Relaxed point defects in Al2SiO5 (P-1)

Each is one defect in a periodic cell, named by the atoms that it adds and removes. Nearby atoms may have rearranged, and its site needn't be the most stable one. Unless it was free, the lattice is the bulk crystal's, which may come from another functional.

One interstitial Zn atom (Al24O60Si12Zn, charge +1, atomic moments summing to 0.8 μB), relaxed in r2SCAN:
97
Lattice="5.5683 -2.2045 -7.5353 6.9454 6.9929 -0.0011 4.2025 -4.787 7.5352" pbc="T T T"
O 6.343 -2.628 -6.389
O 10.41 1.893 -5.468
Al 9.065 0.545 -5.275
Al 6.305 0.732 -5.341
O 7.532 -0.659 -5.162
Si 10.386 3.5 -5.028
O 5.024 -0.481 -4.733
Al 6.262 -2.09 -4.62
O 11.831 3.658 -4.151
Zn 10.189 5.633 -4.171
O 7.735 -3.131 -4.1
O 8.969 3.68 -4.081
O 9.016 0.917 -3.423
O 6.415 1.05 -3.386
O 11.924 0.981 -3.36
Al 10.506 -0.17 -2.918
Al 5.118 -0.069 -2.863
O 6.171 -1.655 -2.776
Si 7.75 1.31 -2.494
Si 13.274 1.303 -2.516
O 9.186 -1.562 -2.384
Al 7.688 -2.757 -2.263
O 3.599 -1.605 -2.326
Al 4.906 -2.975 -2.21
Al 10.458 -2.929 -2.243
Al 8.975 4.136 -2.197
O 7.645 2.875 -2.002
O 13.278 2.889 -2.047
O 4.816 2.985 -1.765
O 9.035 -4.005 -1.741
O 10.393 2.972 -1.739
O 4.796 0.427 -1.157
O 10.359 0.401 -1.151
O 2.228 0.433 -1.125
O 7.783 0.426 -1.117
O 13.354 0.431 -1.133
Al 14.669 -0.985 -0.674
Al 3.524 -0.965 -0.614
Al 9.121 -0.968 -0.638
Si 9.028 -5.084 -0.501
O 7.602 -2.127 -0.486
O 13.16 -2.145 -0.536
Si 4.823 1.943 -0.49
Si 10.391 1.901 -0.488
O 8.966 4.862 -0.479
O 4.962 -2.151 -0.419
O 10.538 -2.174 -0.417
O 6.343 4.833 -0.429
O 10.362 -4.849 0.398
O 6.159 2.162 0.394
O 11.733 2.155 0.381
O 7.737 -4.877 0.5
Si 6.295 -1.893 0.458
Si 11.887 -1.943 0.457
O 3.529 2.117 0.477
O 9.097 2.12 0.476
Si 7.665 5.059 0.488
Al 13.141 0.928 0.584
Al 2.027 0.961 0.621
Al 7.585 0.976 0.612
O 14.434 -0.508 1.023
O 3.347 -0.44 1.101
O 6.337 -0.403 1.126
O 8.916 -0.421 1.087
O 11.882 -0.437 1.126
O 6.284 -2.972 1.715
O 11.903 -3.005 1.712
O 7.674 3.986 1.73
O 9.082 -2.849 2.028
Al 7.721 -4.011 2.133
O 3.442 -2.895 2.057
Al 6.247 2.93 2.233
Al 11.774 2.934 2.202
O 12.974 1.55 2.322
Al 9.017 2.739 2.261
O 7.51 1.548 2.368
Si 3.44 -1.307 2.494
Si 8.999 -1.26 2.48
O 4.963 1.656 2.772
O 10.498 1.65 2.766
Al 11.687 0.098 2.884
Al 6.199 0.169 2.893
O 4.791 -1.004 3.342
O 10.323 -1.008 3.371
O 7.7 -0.938 3.396
O 7.606 -3.921 4.056
O 8.991 3.131 4.095
O 4.983 -3.82 4.153
Al 10.483 2.04 4.604
O 6.173 0.533 4.737
O 11.756 0.517 4.729
Si 6.321 -3.49 5.017
O 9.189 0.643 5.124
Al 7.658 -0.545 5.236
Al 10.444 -0.724 5.313
O 6.309 -1.906 5.431
O 10.359 2.615 6.368

One interstitial Zn atom (Al56O140Si28Zn, charge +2), relaxed in r2SCAN:
225
Lattice="9.7746 -4.7865 7.5348 11.1404 -2.2041 -7.5357 6.9491 9.1979 7.5338" pbc="T T T"
O 11.907 -2.621 -6.394
O 13.08 -0.665 -5.164
O 10.525 -0.55 -4.761
Al 11.774 -2.049 -4.623
O 13.286 -3.122 -4.113
O 14.556 0.915 -3.435
O 11.916 0.979 -3.369
Al 10.484 -0.161 -2.918
Al 16.066 -0.171 -2.911
O 11.745 -1.661 -2.783
Si 13.259 1.261 -2.505
O 14.768 -1.553 -2.383
O 9.189 -1.549 -2.375
Al 13.24 -2.741 -2.276
Al 10.461 -2.918 -2.23
Al 16.032 -2.924 -2.233
O 17.463 -4.099 -2.093
O 13.219 2.86 -2.073
O 14.605 -3.997 -1.751
O 15.968 2.978 -1.727
O 4.782 0.426 -1.153
O 10.361 0.426 -1.155
O 15.933 0.407 -1.15
O 7.789 0.443 -1.109
O 13.361 0.425 -1.105
Al 14.691 -0.975 -0.626
Al 3.533 -0.949 -0.641
Al 9.124 -0.947 -0.635
O 7.603 -2.116 -0.478
O 13.184 -2.125 -0.497
O 18.753 -2.123 -0.493
Si 10.396 1.93 -0.488
Si 15.969 1.898 -0.471
O 14.539 4.862 -0.469
O 16.124 -2.162 -0.414
O 10.549 -2.147 -0.399
O 17.484 4.852 -0.411
O 15.938 -4.84 0.393
O 6.166 2.153 0.405
O 11.736 2.155 0.401
O 17.308 2.155 0.401
O 18.869 -4.869 0.479
Si 6.289 -1.876 0.453
Si 11.896 -1.914 0.478
Si 17.456 -1.931 0.484
O 9.104 2.137 0.488
O 14.671 2.121 0.487
Si 13.241 5.066 0.507
Si 18.825 5.069 0.495
Al 2.013 0.958 0.62
Al 7.604 0.978 0.615
Al 13.165 0.959 0.626
Al 18.731 0.958 0.63
O 3.338 -0.444 1.095
O 6.35 -0.398 1.142
O 8.932 -0.407 1.093
O 14.497 -0.441 1.102
O 17.492 -0.423 1.146
O 20.062 -0.443 1.109
O 15.863 6.559 1.112
O 11.927 -0.416 1.152
O 11.912 -2.991 1.728
O 17.456 -3.001 1.734
O 13.245 3.994 1.748
O 18.808 3.996 1.736
O 7.669 3.995 1.75
O 14.616 -2.892 2.065
O 20.162 -2.912 2.059
O 9.099 -2.827 2.055
O 10.402 4.098 2.072
O 15.968 4.098 2.068
Al 16.031 -4.062 2.23
Al 21.587 -4.074 2.23
Al 6.266 2.876 2.223
Al 11.82 2.923 2.228
Al 17.382 2.924 2.236
Al 18.806 -4.259 2.271
Al 13.273 -4.241 2.26
Al 3.455 2.68 2.27
Al 9.048 2.744 2.271
Al 14.609 2.742 2.274
Al 20.154 2.746 2.271
O 17.289 -5.442 2.373
O 7.531 1.539 2.377
O 13.092 1.554 2.377
O 18.654 1.552 2.378
Si 3.429 -1.297 2.497
Si 14.588 -1.301 2.499
Si 20.11 -1.328 2.491
Si 9.05 -1.222 2.498
Si 10.396 5.686 2.498
Si 15.951 5.687 2.506
O 14.741 -5.328 2.777
O 4.964 1.635 2.785
O 10.537 1.668 2.783
O 16.1 1.665 2.781
O 21.657 1.658 2.78
Al 6.215 0.149 2.911
Al 22.778 0.122 2.882
Al 11.817 0.178 2.918
Al 17.349 0.16 2.912
Al 13.166 7.159 2.911
O 4.787 -1.005 3.348
O 10.387 -0.963 3.368
O 15.931 -0.987 3.362
O 21.457 -1.026 3.363
O 7.741 -0.925 3.417
O 13.305 -0.913 3.429
O 18.845 -0.923 3.427
O 11.737 6.007 3.358
O 17.301 5.999 3.359
O 9.107 6.07 3.434
O 14.665 6.075 3.428
O 18.761 -3.865 4.106
O 13.224 -3.85 4.101
O 10.626 -3.731 4.145
O 8.988 3.129 4.108
O 14.563 3.133 4.112
O 20.126 3.126 4.107
O 16.131 -3.792 4.174
O 6.348 3.198 4.169
O 11.924 3.208 4.177
O 17.491 3.2 4.181
O 23.082 3.169 4.162
Al 14.714 -4.939 4.62
Al 21.617 2.049 4.627
Al 10.502 2.057 4.624
Al 16.068 2.051 4.624
O 6.187 0.534 4.748
O 22.906 0.497 4.724
O 11.765 0.565 4.763
O 17.319 0.55 4.758
O 13.125 7.543 4.756
Si 17.477 -3.476 5.032
Si 11.968 -3.434 5.036
Si 7.7 3.499 5.03
Si 13.275 3.524 5.025
Si 18.84 3.515 5.036
Si 24.416 3.516 5.031
O 10.559 7.653 5.149
O 9.2 0.662 5.158
O 14.77 0.666 5.162
O 20.341 0.657 5.155
Al 10.477 -0.695 5.312
Al 16.035 -0.715 5.302
Al 21.577 -0.731 5.313
Al 7.681 -0.522 5.262
Al 13.257 -0.512 5.265
Al 18.801 -0.535 5.266
Al 11.837 6.281 5.292
Al 9.065 6.45 5.274
Al 14.618 6.466 5.261
Al 24.318 -0.656 5.368
O 7.685 5.103 5.448
Al 6.28 6.248 5.381
O 11.905 -1.858 5.476
O 17.45 -1.886 5.468
O 13.255 5.111 5.471
O 18.825 5.105 5.465
O 9.044 -1.788 5.78
O 14.606 -1.776 5.803
O 20.163 -1.786 5.796
O 10.406 5.211 5.796
O 15.976 5.215 5.806
O 11.98 -4.334 6.409
O 7.789 2.649 6.429
O 10.363 2.633 6.392
O 15.927 2.636 6.401
O 18.933 2.649 6.43
O 21.51 2.625 6.38
O 24.524 2.638 6.414
O 13.367 2.658 6.426
Al 9.115 1.248 6.908
Al 20.258 1.244 6.908
Al 14.695 1.251 6.903
Al 25.819 1.256 6.936
Si 14.603 -2.855 7.046
O 18.751 0.088 7.048
Si 10.384 4.141 7.044
Si 15.975 4.142 7.045
Si 21.548 4.135 7.038
O 8.965 7.084 7.036
Si 9.029 -2.83 7.054
O 10.547 0.052 7.13
O 13.186 0.098 7.057
O 16.117 0.064 7.143
O 21.695 0.053 7.124
O 11.906 7.055 7.118
O 10.368 -2.626 7.938
O 11.721 4.374 7.949
O 13.303 -2.677 8.02
Si 11.882 0.262 8.022
Si 17.461 0.274 8.027
O 9.097 4.332 8.026
O 20.256 4.325 8.021
O 17.302 4.364 7.96
Al 13.122 3.179 8.118
O 14.683 4.345 8.052
Al 18.755 3.169 8.157
Al 24.307 3.174 8.16
O 20.069 1.767 8.642
O 14.486 1.749 8.664
O 11.912 1.779 8.685
O 17.501 1.785 8.695
O 23.067 1.79 8.682
O 11.888 -0.798 9.28
O 13.223 6.245 9.257
O 14.605 -0.775 9.571
O 10.383 6.304 9.607
Al 14.664 5.24 9.678
Al 17.454 5.159 9.727
Al 11.782 5.157 9.761
O 13.034 3.759 9.874
O 18.666 3.76 9.916
Si 14.585 0.77 9.983
O 16.118 3.912 10.346
Al 17.438 2.345 10.446
O 15.884 1.257 10.873
Zn 14.417 3.051 10.912
O 13.326 1.268 10.951
O 14.562 5.296 11.602
Al 16.276 4.372 12.219
O 17.307 2.76 12.284
O 14.74 2.808 12.745
O 15.948 4.847 13.921

One interstitial P atom (Al24O60PSi12, charge -3), loosely relaxed in r2SCAN:
97
Lattice="5.5683 -2.2045 -7.5353 6.9454 6.9929 -0.0011 4.2025 -4.787 7.5352" pbc="T T T"
O 6.275 -2.573 -6.403
O 10.398 1.955 -5.485
Al 9.036 0.587 -5.289
Al 6.239 0.721 -5.315
O 7.49 -0.647 -5.172
Si 10.364 3.519 -5.047
O 4.924 -0.543 -4.804
O 10.477 -0.371 -4.724
Al 6.211 -2.034 -4.647
O 11.715 3.817 -4.192
O 7.726 -3.1 -4.118
O 9.063 3.854 -4.136
O 8.943 0.987 -3.463
O 6.325 0.988 -3.39
O 11.94 1.029 -3.345
Al 4.85 -0.153 -3.012
Al 10.483 -0.141 -2.949
O 6.148 -1.644 -2.832
O 11.73 -1.649 -2.772
O 3.555 -1.564 -2.456
Si 7.667 1.345 -2.544
Si 13.285 1.324 -2.494
O 9.171 -1.513 -2.397
Al 4.865 -2.915 -2.251
Al 7.652 -2.702 -2.283
Al 8.998 4.259 -2.31
Al 10.443 -2.886 -2.242
O 7.642 2.932 -2.127
O 13.252 2.918 -2.099
O 10.362 2.985 -1.812
O 9.023 -3.962 -1.74
O 4.861 2.975 -1.613
O 4.592 0.463 -1.384
O 10.349 0.431 -1.211
O 2.134 0.439 -1.137
O 7.841 0.543 -1.145
O 13.369 0.453 -1.108
Al 3.55 -0.995 -0.683
Al 9.071 -0.917 -0.64
Al 14.733 -0.917 -0.601
Si 10.368 1.93 -0.55
Si 9.034 -5.036 -0.505
O 4.939 -2.253 -0.526
O 7.594 -2.099 -0.549
O 8.949 4.87 -0.533
O 10.536 -2.141 -0.431
O 13.177 -2.09 -0.433
O 6.364 4.921 -0.394
Si 4.921 1.785 -0.336
O 10.369 -4.807 0.383
O 11.677 2.054 0.36
O 6.281 2.505 0.397
O 7.739 -4.903 0.458
Si 6.3 -1.919 0.519
Si 11.846 -1.919 0.491
O 3.492 2.149 0.48
O 9.121 2.247 0.45
Si 7.691 5.104 0.489
Al 2.014 0.977 0.601
Al 13.139 0.958 0.622
Al 7.657 1.124 0.618
P 5.698 0.076 0.896
O 3.155 -0.518 1.07
O 11.916 -0.429 1.129
O 14.488 -0.395 1.106
O 9.087 -0.297 1.05
O 6.154 -3.289 1.49
O 11.861 -2.991 1.728
O 7.722 4.1 1.793
O 7.228 -1.439 1.905
O 9.074 -2.934 2.026
O 3.47 -2.894 2.078
Al 7.622 -4.196 2.18
Al 11.773 2.844 2.206
Al 6.263 2.962 2.232
Al 9.044 2.814 2.287
Si 8.835 -1.297 2.417
O 13.037 1.475 2.372
O 7.613 1.661 2.419
Si 3.462 -1.295 2.497
O 10.486 1.666 2.781
Al 11.713 0.113 2.881
Al 6.451 -0.02 2.981
O 10.323 -1.023 3.28
O 4.757 -1.037 3.449
O 7.988 -0.74 3.751
O 7.534 -3.834 3.996
O 9.02 3.175 4.138
O 4.954 -3.804 4.162
Al 10.49 2.038 4.631
O 11.717 0.535 4.713
Si 6.307 -3.479 5.01
Al 10.394 -0.741 5.243
O 9.234 0.716 5.233
Al 7.706 -0.594 5.444
O 6.291 -1.892 5.477
O 10.385 2.667 6.378

One interstitial P atom (Al24O60PSi12, charge -1), loosely relaxed in r2SCAN:
97
Lattice="5.5683 -2.2045 -7.5353 6.9454 6.9929 -0.0011 4.2025 -4.787 7.5352" pbc="T T T"
O 6.34 -2.632 -6.376
O 7.747 1.593 -5.813
O 10.413 1.902 -5.433
Al 6.288 0.674 -5.257
Al 9.08 0.458 -5.225
O 7.539 -0.727 -5.131
Si 10.39 3.495 -5.003
O 4.984 -0.533 -4.747
O 10.559 -0.529 -4.725
Al 6.226 -2.063 -4.616
O 11.759 3.805 -4.185
O 7.745 -3.146 -4.111
O 9.179 3.915 -3.998
O 9.015 0.922 -3.414
O 6.405 0.986 -3.351
O 11.961 0.988 -3.364
Al 4.964 -0.153 -2.905
Al 10.527 -0.167 -2.888
O 6.209 -1.65 -2.804
Si 7.738 1.317 -2.484
Si 13.312 1.327 -2.53
O 9.252 -1.541 -2.362
Al 10.5 -2.95 -2.281
Al 7.712 -2.743 -2.309
O 3.676 -1.533 -2.325
Al 9.112 4.256 -2.179
Al 4.959 -2.879 -2.142
O 13.277 2.905 -2.104
O 7.736 2.909 -2.033
O 9.074 -4.043 -1.806
O 4.895 2.98 -1.762
O 10.453 3.032 -1.71
O 4.83 0.449 -1.16
O 10.393 0.465 -1.182
O 2.265 0.435 -1.093
O 7.792 0.448 -1.099
O 13.463 0.512 -1.125
O 13.304 -2.28 -0.562
O 7.612 -2.217 -0.615
Al 3.657 -0.953 -0.577
Al 14.69 -0.95 -0.611
Si 9.092 -5.043 -0.506
O 10.595 -2.391 -0.504
Al 9.156 -1.038 -0.538
Si 4.855 1.945 -0.494
Si 10.431 1.95 -0.476
O 5.104 -2.086 -0.381
O 6.371 4.85 -0.372
O 9.035 4.861 -0.428
O 10.42 -4.873 0.406
Si 11.975 -2.302 0.356
O 6.178 2.239 0.402
O 11.757 2.328 0.402
O 7.822 -4.786 0.487
Si 6.495 -1.749 0.54
O 9.134 2.048 0.519
O 3.571 2.086 0.5
Si 7.715 5.062 0.511
Al 2.049 0.92 0.643
Al 7.482 0.959 0.609
Al 13.248 1.208 0.57
O 8.093 -0.821 1.046
O 10.126 -0.465 1.106
O 3.324 -0.444 1.122
P 11.756 -0.41 1.087
O 14.41 -0.446 1.122
O 5.977 -0.25 1.139
O 6.401 -2.884 1.771
O 7.722 3.986 1.755
O 3.495 -2.885 2.077
O 9.162 -2.873 2.093
Al 6.276 2.944 2.248
Al 7.751 -4.127 2.289
Al 4.957 -3.976 2.252
Al 9.09 2.723 2.269
Si 9.136 -1.217 2.403
O 7.537 1.551 2.359
O 13.203 1.698 2.388
Si 3.467 -1.301 2.502
O 10.621 1.717 2.838
Al 6.24 0.164 2.906
Al 11.921 0.265 3.135
O 4.803 -0.993 3.378
O 7.818 -0.864 3.405
O 10.375 -0.947 3.5
O 7.687 -3.842 4.136
O 9.027 3.14 4.089
O 5.035 -3.768 4.212
O 6.231 0.539 4.743
Al 10.526 2.095 4.662
O 11.827 0.599 4.889
Si 6.396 -3.485 5.055
Al 7.762 -0.55 5.185
O 9.252 0.702 5.179
Al 10.5 -0.704 5.336
O 6.384 -1.89 5.433
O 10.408 2.631 6.422

One interstitial P atom (Al24O60PSi12, charge +1), loosely relaxed in r2SCAN:
97
Lattice="5.5683 -2.2045 -7.5353 6.9454 6.9929 -0.0011 4.2025 -4.787 7.5352" pbc="T T T"
O 6.329 -2.57 -6.356
Al 6.246 0.726 -5.296
Al 9.022 0.53 -5.24
O 10.293 2.001 -5.217
O 7.511 -0.648 -5.142
Si 10.362 3.599 -4.969
O 4.954 -0.538 -4.754
O 10.568 -0.478 -4.737
Al 6.239 -2.006 -4.577
O 11.747 3.834 -4.152
O 7.741 -3.102 -4.083
O 9.074 3.989 -4.083
O 8.977 0.873 -3.405
O 6.338 0.985 -3.341
O 11.934 1.02 -3.21
Al 4.889 -0.171 -2.929
Al 10.465 -0.178 -2.868
O 6.178 -1.645 -2.752
O 11.756 -1.648 -2.792
Si 7.697 1.265 -2.486
O 3.599 -1.566 -2.37
O 9.216 -1.576 -2.375
Si 13.325 1.333 -2.429
Al 9.026 4.254 -2.255
Al 4.89 -2.909 -2.2
Al 10.468 -2.939 -2.238
Al 7.681 -2.73 -2.25
O 7.682 2.894 -2.152
O 13.278 2.919 -2.042
O 9.038 -4.015 -1.74
O 10.4 3.001 -1.738
O 4.676 0.402 -1.205
O 2.149 0.421 -1.113
O 7.883 0.364 -1.134
O 10.394 0.411 -1.122
O 13.383 0.444 -1.067
Si 4.682 1.954 -0.677
Al 3.54 -0.957 -0.632
Al 9.143 -0.985 -0.634
Al 14.636 -0.904 -0.632
Si 9.03 -5.067 -0.474
O 7.62 -2.132 -0.473
O 13.189 -2.122 -0.499
Si 10.412 1.928 -0.492
O 8.987 4.865 -0.466
O 10.566 -2.162 -0.404
O 4.976 -2.141 -0.398
O 6.365 1.952 -0.214
O 6.412 4.747 -0.188
O 10.356 -4.826 0.419
O 11.743 2.168 0.407
O 7.73 -4.864 0.49
Si 6.316 -1.91 0.485
Si 11.896 -1.927 0.495
O 3.47 2.025 0.46
O 9.115 2.143 0.488
P 5.768 3.354 0.492
Al 7.669 0.915 0.599
Al 1.99 0.964 0.628
Al 13.166 0.988 0.643
Si 7.857 5.115 0.648
O 3.307 -0.479 1.111
O 6.35 -0.383 1.12
O 8.934 -0.432 1.079
O 11.952 -0.414 1.142
O 14.514 -0.43 1.116
O 6.315 -2.972 1.744
O 11.883 -3.005 1.738
O 7.871 4.127 1.941
O 3.493 -2.896 2.105
O 9.02 -2.895 2.071
Al 11.84 2.949 2.235
Al 7.668 -4.233 2.263
O 7.498 1.622 2.315
Al 9.096 2.734 2.284
O 13.089 1.577 2.376
Si 3.45 -1.302 2.521
Si 8.986 -1.304 2.455
Al 6.349 3.073 2.564
O 10.544 1.658 2.789
Al 6.202 0.203 2.879
Al 11.801 0.205 2.889
O 10.371 -0.985 3.247
O 4.807 -0.964 3.345
O 7.724 -0.851 3.374
O 7.583 -3.881 4.094
O 4.959 -3.796 4.18
O 8.995 3.084 4.153
Al 10.524 2.035 4.649
O 11.706 0.527 4.779
Si 6.308 -3.497 5.03
Al 10.433 -0.819 5.043
Al 7.651 -0.52 5.221
O 9.245 0.61 5.219
O 6.312 -1.896 5.445
O 8.957 -1.849 5.514
O 10.376 2.594 6.424

One interstitial P atom (Al24O60PSi12, charge +3), loosely relaxed in r2SCAN:
97
Lattice="5.5683 -2.2045 -7.5353 6.9454 6.9929 -0.0011 4.2025 -4.787 7.5352" pbc="T T T"
O 6.381 -2.585 -6.394
Al 9.209 0.666 -5.396
O 10.478 1.969 -5.44
O 7.572 -0.635 -4.982
Si 10.383 3.552 -5.009
Al 6.166 -2.129 -4.668
O 5.024 -0.494 -4.724
O 7.704 -3.152 -4.097
O 9.084 3.894 -4.098
O 11.732 3.857 -4.096
O 9.008 0.742 -3.52
O 11.977 1.079 -3.352
Si 7.819 -0.38 -3.26
O 6.562 0.901 -3.251
Al 4.744 -0.167 -2.928
Al 10.627 -0.041 -2.941
O 11.681 -1.611 -2.759
O 6.47 -1.471 -2.848
O 8.95 -1.451 -2.455
Si 13.321 1.336 -2.484
O 3.663 -1.57 -2.389
Al 10.498 -2.953 -2.263
Al 9.024 4.283 -2.286
Al 7.67 -2.906 -2.195
O 7.627 2.977 -2.055
Al 11.753 3.988 -2.144
O 13.233 2.944 -2.041
P 6.86 1.661 -1.818
O 9.076 -3.964 -1.701
O 10.338 2.972 -1.745
O 4.703 0.384 -1.174
O 10.315 0.403 -1.167
O 7.74 0.514 -1.159
O 2.199 0.445 -1.127
O 13.381 0.5 -1.088
Al 3.539 -0.966 -0.613
Al 9.156 -0.973 -0.569
Al 14.693 -0.898 -0.607
Si 4.973 1.946 -0.582
O 5.013 -2.143 -0.45
O 7.629 -2.088 -0.484
O 10.532 -2.142 -0.454
O 13.169 -2.039 -0.489
Si 10.365 1.911 -0.483
O 8.992 4.887 -0.509
Si 9.076 -5.062 -0.449
O 6.351 4.895 -0.404
O 10.435 -4.846 0.45
O 11.718 2.166 0.38
O 7.781 -4.824 0.505
Si 6.324 -1.901 0.492
Si 11.878 -1.882 0.469
O 3.617 2.115 0.461
O 9.078 2.114 0.49
O 6.194 2.193 0.529
Si 7.701 5.093 0.473
Al 2.125 0.964 0.59
Al 13.161 0.998 0.638
Al 7.632 0.963 0.761
O 3.351 -0.423 1.119
O 6.356 -0.392 1.149
O 8.918 -0.42 1.122
O 14.513 -0.379 1.135
O 11.899 -0.395 1.154
O 6.309 -2.968 1.732
O 11.902 -3.002 1.695
O 7.726 4.048 1.742
O 3.481 -2.877 2.042
Al 10.436 -4.012 2.1
O 9.05 -2.856 2.113
Al 11.828 2.947 2.224
Al 6.331 2.969 2.241
Al 7.649 -4.198 2.254
Al 9.074 2.781 2.282
O 13.1 1.588 2.371
Si 3.432 -1.31 2.503
Si 8.996 -1.256 2.546
O 7.582 1.587 2.458
O 5.05 1.699 2.766
O 10.543 1.699 2.785
Al 6.196 0.197 2.916
Al 11.774 0.198 2.913
O 10.344 -0.951 3.396
O 4.752 -0.941 3.387
O 7.694 -0.87 3.44
O 7.604 -3.834 4.091
O 9.04 3.228 4.124
O 4.984 -3.737 4.166
Al 10.516 2.125 4.624
O 11.758 0.595 4.753
Si 6.321 -3.446 5.039
O 9.17 0.779 5.156
Al 7.653 -0.455 5.28
Al 10.4 -0.546 5.304
O 6.32 -1.861 5.474
O 8.96 -1.636 5.802
O 10.397 2.664 6.403

One interstitial P atom (Al24O60PSi12, charge +5), loosely relaxed in r2SCAN:
97
Lattice="5.5683 -2.2045 -7.5353 6.9454 6.9929 -0.0011 4.2025 -4.787 7.5352" pbc="T T T"
O 6.335 -2.757 -6.346
O 10.474 2.013 -5.457
Al 6.254 0.701 -5.354
O 7.675 -0.737 -5.197
Si 10.583 3.657 -5.114
O 10.266 -0.657 -4.874
O 5.06 -0.598 -4.8
Al 6.266 -2.098 -4.581
Al 8.904 1.991 -4.646
O 9.155 3.724 -4.193
O 7.755 -3.128 -4.093
O 11.819 3.816 -4.141
O 11.854 0.913 -3.401
O 6.413 0.951 -3.386
O 8.998 0.966 -3.283
Al 4.953 -0.199 -2.953
O 6.209 -1.655 -2.764
Al 10.478 -0.195 -2.812
Si 13.232 1.276 -2.537
O 3.632 -1.574 -2.397
O 9.195 -1.524 -2.379
Si 7.648 1.259 -2.37
Al 7.652 -2.7 -2.254
Al 4.9 -2.936 -2.161
Al 10.48 -2.92 -2.217
Al 9.076 4.257 -2.221
O 7.692 2.88 -2.06
O 13.231 2.866 -2.095
O 8.989 -3.951 -1.821
O 4.875 3.01 -1.757
O 10.387 2.994 -1.721
O 2.232 0.406 -1.188
O 4.812 0.413 -1.179
O 10.352 0.404 -1.093
O 13.409 0.427 -1.131
O 7.737 0.382 -1.03
Al 3.577 -0.929 -0.668
Al 9.099 -0.982 -0.591
Al 14.669 -0.991 -0.645
Si 4.938 1.918 -0.578
Si 8.853 -4.873 -0.521
O 7.613 -2.161 -0.466
O 13.196 -2.145 -0.49
Si 10.368 1.924 -0.46
O 10.537 -2.186 -0.432
O 4.96 -2.126 -0.376
O 6.391 4.836 -0.409
O 9.035 4.913 -0.423
Al 0.9 0.565 -0.121
O 10.235 -4.807 0.388
Si 11.869 -1.888 0.414
O 6.17 2.141 0.433
O 11.717 2.161 0.412
O 7.617 -4.792 0.468
Si 6.316 -1.955 0.509
O 3.615 2.039 0.467
O 9.064 2.104 0.514
Si 7.712 4.897 0.524
Al 13.13 0.987 0.583
Al 7.602 0.906 0.689
O 14.596 -0.339 1.044
O 8.937 -0.465 1.14
O 11.97 -0.427 1.127
O 6.35 -0.455 1.188
O 3.537 -0.305 1.304
O 11.835 -2.952 1.717
P 3.49 1.223 1.746
O 6.3 -3.001 1.777
O 7.679 3.914 1.798
O 3.445 -2.922 2.043
O 9.056 -2.937 2.057
Al 6.226 2.9 2.216
Al 11.831 2.898 2.194
Al 7.66 -4.246 2.263
Al 9.025 2.664 2.295
O 7.432 1.485 2.426
O 13.1 1.507 2.372
Si 9.076 -1.354 2.506
Si 3.491 -1.453 2.667
O 10.533 1.645 2.777
Al 11.764 0.21 2.873
Al 6.376 -0.023 2.958
O 10.438 -1.028 3.346
O 4.848 -1.054 3.422
O 7.814 -0.994 3.479
O 7.67 -3.897 4.077
O 8.984 3.108 4.106
O 4.988 -3.796 4.151
Al 10.503 2.051 4.585
O 6.183 0.536 4.719
O 11.823 0.519 4.732
Si 6.371 -3.462 4.942
O 9.256 0.675 5.159
Al 10.506 -0.706 5.268
Al 7.707 -0.553 5.278
O 6.34 -1.906 5.474
O 10.5 2.71 6.444

One interstitial P atom (Al24O60PSi12, charge -2, atomic moments summing to 0.7 μB), loosely relaxed in r2SCAN:
97
Lattice="5.5683 -2.2045 -7.5353 6.9454 6.9929 -0.0011 4.2025 -4.787 7.5352" pbc="T T T"
O 6.294 -2.586 -6.403
O 10.392 1.939 -5.481
Al 9.033 0.573 -5.272
Al 6.223 0.739 -5.317
O 7.491 -0.641 -5.174
Si 10.362 3.511 -5.047
O 4.929 -0.537 -4.785
O 10.492 -0.412 -4.715
Al 6.209 -2.03 -4.646
O 11.714 3.816 -4.194
O 7.727 -3.1 -4.123
O 9.065 3.853 -4.132
O 8.95 0.981 -3.463
O 6.323 0.996 -3.383
O 11.938 1.02 -3.353
Al 4.875 -0.152 -2.974
Al 10.475 -0.132 -2.934
O 6.152 -1.644 -2.824
O 11.729 -1.634 -2.741
Si 13.281 1.319 -2.498
Si 7.672 1.35 -2.549
O 3.574 -1.546 -2.435
O 9.175 -1.515 -2.394
Al 4.865 -2.928 -2.266
Al 7.657 -2.714 -2.294
Al 8.999 4.26 -2.311
Al 10.439 -2.892 -2.222
O 7.632 2.935 -2.127
O 13.253 2.912 -2.107
O 10.358 2.985 -1.816
O 9.022 -3.974 -1.746
O 4.835 3.016 -1.676
O 4.68 0.465 -1.277
O 10.356 0.436 -1.202
O 7.846 0.536 -1.157
O 2.175 0.443 -1.125
O 13.369 0.451 -1.11
Al 3.532 -1.021 -0.666
O 7.602 -2.129 -0.557
Al 9.079 -0.924 -0.641
Al 14.73 -0.917 -0.605
Si 9.03 -5.04 -0.501
O 4.932 -2.3 -0.524
Si 10.377 1.937 -0.547
O 8.948 4.869 -0.529
O 10.532 -2.144 -0.42
O 13.178 -2.095 -0.432
Si 4.885 1.915 -0.423
O 6.355 4.905 -0.405
O 10.367 -4.811 0.387
O 11.686 2.069 0.369
O 9.119 2.254 0.446
O 6.233 2.46 0.375
O 7.738 -4.906 0.468
Si 6.299 -2.004 0.48
Si 11.849 -1.918 0.495
O 3.529 2.127 0.495
Si 7.68 5.096 0.483
Al 2.01 0.971 0.608
Al 13.143 0.954 0.622
Al 7.674 1.126 0.579
P 5.768 -0.025 0.898
O 9.094 -0.285 1.04
O 3.206 -0.495 1.074
O 11.919 -0.427 1.13
O 14.492 -0.404 1.106
O 6.183 -3.285 1.543
O 11.861 -2.996 1.729
O 7.19 -1.349 1.83
O 7.702 4.073 1.774
O 9.029 -2.911 2.044
O 3.472 -2.889 2.08
Al 7.629 -4.239 2.217
Al 11.773 2.843 2.211
Al 6.25 2.96 2.24
Al 9.04 2.806 2.28
Si 8.824 -1.266 2.408
O 13.045 1.474 2.378
O 7.575 1.633 2.381
Si 3.465 -1.294 2.504
O 10.484 1.669 2.778
Al 11.715 0.118 2.877
Al 6.391 0.041 3.018
O 10.304 -1.001 3.279
O 4.767 -1.014 3.446
O 7.933 -0.744 3.721
O 7.564 -3.845 4.048
O 9.009 3.164 4.124
O 4.964 -3.801 4.166
Al 10.489 2.049 4.627
O 11.72 0.544 4.71
Si 6.31 -3.47 5.022
Al 10.399 -0.715 5.214
O 9.218 0.721 5.218
Al 7.682 -0.529 5.414
O 6.29 -1.883 5.485
O 10.387 2.661 6.377
